Relaxed surfaces of Hf3Sn7O20 (Cmmm)

Miller indices refer to the conventional cell with roughly a = 6.8 Å, b = 6.8 Å, c = 16.0 Å. A slab's termination, or an adsorbate's site, needn't be the most stable one. Unless it was free, the lattice is the bulk crystal's, which may come from another functional.

A (010) slab (12 Hf, 80 O and 28 Sn atoms), relaxed in r2SCAN:
120
Lattice="6.7741 0 0 0 16.0465 0 0 0 27.7858" pbc="T T F"
O 0 0 7.362
O 0 3.264 7.418
O 0 6.432 7.444
O 0 9.615 7.444
O 0 12.783 7.418
Hf 0 1.629 8.469
Hf 0 14.417 8.469
Sn 0 4.843 8.618
Sn 0 8.023 8.613
Sn 0 11.204 8.618
O 2.129 1.633 8.682
O 4.645 1.633 8.682
O 2.131 4.827 8.702
O 4.643 4.827 8.702
O 2.132 8.023 8.709
O 4.642 8.023 8.709
O 2.131 11.219 8.702
O 4.643 11.219 8.702
O 2.129 14.414 8.682
O 4.645 14.414 8.682
Hf 3.387 0 9.024
Sn 3.387 3.227 8.999
Sn 3.387 6.424 8.99
Sn 3.387 9.622 8.99
Sn 3.387 12.82 8.999
O 0 0 10.002
O 0 3.249 10.04
O 0 12.798 10.04
O 0 6.434 10.068
O 0 9.613 10.068
O 3.387 0 10.948
O 3.387 3.228 10.985
O 3.387 6.429 10.983
O 3.387 9.618 10.983
O 3.387 12.819 10.985
Hf 0 0 11.973
Sn 0 3.232 12.046
Sn 0 12.814 12.046
Sn 0 6.425 12.093
Sn 0 9.621 12.093
O 1.328 1.617 12.172
O 5.446 1.617 12.172
O 1.331 4.827 12.187
O 5.443 4.827 12.187
O 1.327 8.023 12.198
O 5.447 8.023 12.198
O 1.331 11.22 12.187
O 5.443 11.22 12.187
O 1.328 14.429 12.172
O 5.446 14.429 12.172
Sn 3.387 4.829 12.326
Sn 3.387 8.023 12.329
Sn 3.387 11.217 12.326
Hf 3.387 1.622 12.398
Hf 3.387 14.424 12.398
O 3.387 0 13.609
O 3.387 3.237 13.635
O 3.387 6.424 13.602
O 3.387 9.622 13.602
O 3.387 12.809 13.635
O 0 0 14.176
O 0 3.237 14.151
O 0 6.424 14.184
O 0 9.622 14.184
O 0 12.809 14.151
Hf 0 1.622 15.387
Hf 0 14.424 15.387
Sn 0 4.829 15.46
Sn 0 8.023 15.456
Sn 0 11.217 15.46
O 2.059 1.617 15.614
O 4.715 1.617 15.614
O 2.056 4.827 15.599
O 4.719 4.827 15.599
O 2.06 8.023 15.588
O 4.714 8.023 15.588
O 2.056 11.22 15.599
O 4.719 11.22 15.599
O 2.059 14.429 15.614
O 4.715 14.429 15.614
Sn 3.387 3.232 15.74
Sn 3.387 6.425 15.693
Sn 3.387 9.621 15.693
Sn 3.387 12.814 15.74
Hf 3.387 0 15.812
O 0 0 16.838
O 0 3.228 16.801
O 0 6.429 16.803
O 0 9.618 16.803
O 0 12.819 16.801
O 3.387 3.249 17.746
O 3.387 6.434 17.717
O 3.387 9.613 17.717
O 3.387 12.798 17.746
O 3.387 0 17.783
Hf 0 0 18.762
Sn 0 3.227 18.786
Sn 0 6.424 18.796
Sn 0 9.622 18.796
Sn 0 12.82 18.786
O 1.258 1.633 19.104
O 5.517 1.633 19.104
O 1.256 4.827 19.084
O 5.518 4.827 19.084
O 1.255 8.023 19.077
O 5.519 8.023 19.077
O 1.256 11.219 19.084
O 5.518 11.219 19.084
O 1.258 14.414 19.104
O 5.517 14.414 19.104
Sn 3.387 4.843 19.168
Sn 3.387 8.023 19.172
Sn 3.387 11.204 19.168
Hf 3.387 1.629 19.317
Hf 3.387 14.417 19.317
O 3.387 6.432 20.342
O 3.387 9.615 20.342
O 3.387 0 20.424
O 3.387 3.264 20.368
O 3.387 12.783 20.368

A (100) slab (12 Hf, 80 O and 28 Sn atoms), relaxed in r2SCAN:
120
Lattice="6.7604 0 0 0 16.0465 0 0 0 27.8001" pbc="T T F"
O 0 1.642 7.377
O 0 4.857 7.415
O 0 8.023 7.441
O 0 11.189 7.415
O 0 14.404 7.377
Hf 0 0 8.425
Sn 0 3.252 8.557
Sn 0 6.431 8.608
Sn 0 9.616 8.608
Sn 0 12.794 8.557
O 2.111 0 8.702
O 4.649 0 8.702
O 2.125 3.242 8.689
O 4.636 3.242 8.689
O 2.126 6.43 8.722
O 4.634 6.43 8.722
O 2.126 9.617 8.722
O 4.634 9.617 8.722
O 2.125 12.805 8.689
O 4.636 12.805 8.689
Hf 3.38 1.603 9.016
Sn 3.38 4.829 8.993
Sn 3.38 8.023 9.008
Sn 3.38 11.218 8.993
Hf 3.38 14.444 9.016
O 0 1.656 10.015
O 0 14.39 10.015
O 0 4.827 10.056
O 0 8.023 10.067
O 0 11.22 10.056
O 3.38 1.62 10.948
O 3.38 14.426 10.948
O 3.38 4.828 10.993
O 3.38 8.023 11.001
O 3.38 11.219 10.993
Hf 0 1.618 11.997
Hf 0 14.429 11.997
Sn 0 4.829 12.079
Sn 0 8.023 12.09
Sn 0 11.217 12.079
O 1.326 0 12.165
O 5.434 0 12.165
O 1.336 3.219 12.184
O 5.424 3.219 12.184
O 1.325 6.424 12.197
O 5.436 6.424 12.197
O 1.325 9.622 12.197
O 5.436 9.622 12.197
O 1.336 12.827 12.184
O 5.424 12.827 12.184
Sn 3.38 3.239 12.344
Sn 3.38 6.424 12.343
Sn 3.38 9.622 12.343
Sn 3.38 12.808 12.344
Hf 3.38 0 12.424
O 3.38 1.63 13.607
O 3.38 4.826 13.628
O 3.38 8.023 13.617
O 3.38 11.221 13.628
O 3.38 14.417 13.607
O 0 1.63 14.193
O 0 4.826 14.172
O 0 8.023 14.183
O 0 11.221 14.172
O 0 14.417 14.193
Hf 0 0 15.376
Sn 0 3.239 15.456
Sn 0 6.424 15.457
Sn 0 9.622 15.457
Sn 0 12.808 15.456
O 2.054 0 15.635
O 4.706 0 15.635
O 2.044 3.219 15.616
O 4.716 3.219 15.616
O 2.055 6.424 15.603
O 4.705 6.424 15.603
O 2.055 9.622 15.603
O 4.705 9.622 15.603
O 2.044 12.827 15.616
O 4.716 12.827 15.616
Sn 3.38 4.829 15.721
Sn 3.38 8.023 15.71
Sn 3.38 11.217 15.721
Hf 3.38 1.618 15.803
Hf 3.38 14.429 15.803
O 0 4.828 16.807
O 0 8.023 16.799
O 0 11.219 16.807
O 0 1.62 16.852
O 0 14.426 16.852
O 3.38 4.827 17.744
O 3.38 8.023 17.733
O 3.38 11.22 17.744
O 3.38 1.656 17.785
O 3.38 14.39 17.785
Hf 0 1.603 18.784
Sn 0 4.829 18.807
Sn 0 8.023 18.792
Sn 0 11.218 18.807
Hf 0 14.444 18.784
O 1.269 0 19.098
O 5.491 0 19.098
O 1.255 3.242 19.111
O 5.505 3.242 19.111
O 1.254 6.43 19.078
O 5.507 6.43 19.078
O 1.254 9.617 19.078
O 5.507 9.617 19.078
O 1.255 12.805 19.111
O 5.505 12.805 19.111
Sn 3.38 3.252 19.243
Sn 3.38 6.431 19.192
Sn 3.38 9.616 19.192
Sn 3.38 12.794 19.243
Hf 3.38 0 19.376
O 3.38 1.642 20.423
O 3.38 4.857 20.386
O 3.38 8.023 20.359
O 3.38 11.189 20.386
O 3.38 14.404 20.423

A (110) slab (9 Hf, 60 O and 21 Sn atoms), relaxed in r2SCAN with the first 40 atoms held:
90
Lattice="4.7852 0 0 0 16.0465 0 0 0 28.8311" pbc="T T F"
O 1.471 0 11.753
O 1.463 3.237 11.761
O 1.47 6.429 11.754
O 1.47 9.617 11.754
O 1.463 12.81 11.761
O 3.865 1.629 12.289
O 3.861 4.833 12.285
O 3.864 8.023 12.289
O 3.861 11.214 12.285
O 3.865 14.418 12.289
Hf 0.01 0 13.217
Sn 0.01 3.239 13.217
Sn 0.01 6.428 13.217
Sn 0.01 9.619 13.217
Sn 0.01 12.807 13.217
O 0.939 1.629 14.145
O 0.944 4.833 14.149
O 0.94 8.023 14.146
O 0.944 11.214 14.149
O 0.939 14.418 14.145
O 3.334 0 14.681
O 3.341 3.237 14.674
O 3.334 6.429 14.681
O 3.334 9.617 14.681
O 3.341 12.81 14.674
Hf 2.407 1.619 15.61
Sn 2.407 4.835 15.61
Sn 2.407 8.023 15.61
Sn 2.407 11.211 15.61
Hf 2.407 14.427 15.61
O 1.481 0 16.538
O 1.473 3.237 16.546
O 1.48 6.429 16.539
O 1.48 9.617 16.539
O 1.473 12.81 16.546
O 3.875 1.629 17.074
O 3.871 4.833 17.07
O 3.874 8.023 17.074
O 3.871 11.214 17.07
O 3.875 14.418 17.074
O 4.085 1.639 7.407
O 4.155 4.838 7.38
O 4.143 8.023 7.394
O 4.155 11.209 7.38
O 4.085 14.407 7.407
Hf 4.622 0 8.36
Sn 4.724 3.236 8.424
Sn 4.741 6.428 8.434
Sn 4.741 9.618 8.434
Sn 4.724 12.81 8.424
O 1.05 1.64 9.261
O 1.061 4.829 9.301
O 1.064 8.023 9.298
O 1.061 11.217 9.301
O 1.05 14.407 9.261
O 3.349 0 9.873
O 3.374 3.237 9.93
O 3.375 6.43 9.934
O 3.375 9.616 9.934
O 3.374 12.809 9.93
Hf 2.367 1.629 10.817
Sn 2.406 4.837 10.832
Sn 2.405 8.023 10.835
Sn 2.406 11.209 10.832
Hf 2.367 14.418 10.817
Hf 4.753 0 18.008
Sn 0.021 3.249 18.005
Sn 0.026 6.43 17.991
Sn 0.026 9.616 17.991
Sn 0.021 12.797 18.005
O 0.998 1.625 18.926
O 1.013 4.842 18.881
O 1.004 8.023 18.882
O 1.013 11.205 18.881
O 0.998 14.422 18.926
O 3.495 3.245 19.539
O 3.48 6.438 19.529
O 3.48 9.609 19.529
O 3.495 12.802 19.539
O 3.487 0 19.581
Hf 2.285 1.607 20.423
Sn 2.38 4.842 20.379
Sn 2.356 8.023 20.393
Sn 2.38 11.204 20.379
Hf 2.285 14.439 20.423
O 1.66 0 21.389
O 1.791 3.248 21.406
O 1.77 6.427 21.429
O 1.77 9.619 21.429
O 1.791 12.798 21.406
